Relaxed structures from a DFT study of the gas-phase abstraction RuF5 + SiH3 → RuF4 + SiH3F

They can include metastable forms and fragments. Learned potentials proposed many of the starting structures.

The products' complex (5 F, 3 H, 1 Ru and 1 Si atoms, quintet), relaxed in ωB97X-D3(BJ):
10
pbc="F F F"
Ru 0.194 -0.18 -1.699
F -1.219 0.863 -2.25
F -0.672 -0.619 0.453
F 0.927 1.286 -0.83
F 1.737 -1.13 -1.364
F -0.545 -1.644 -2.526
Si -0.187 0.212 1.798
H 1.282 0.104 1.856
H -0.671 1.595 1.644
H -0.847 -0.49 2.918

The products' complex (5 F, 3 H, 1 Ru and 1 Si atoms, quintet), relaxed in ωB97X-D3(BJ):
10
pbc="F F F"
Ru -1.705 -0.023 -0.242
F -1.43 0.717 -1.907
F 0.373 0.761 0.56
F -0.675 -1.485 -0.739
F -2.167 -0.89 1.314
F -2.701 1.435 0.262
Si 1.806 0 0.24
H 1.906 -0.114 -1.226
H 2.834 0.898 0.805
H 1.76 -1.301 0.932
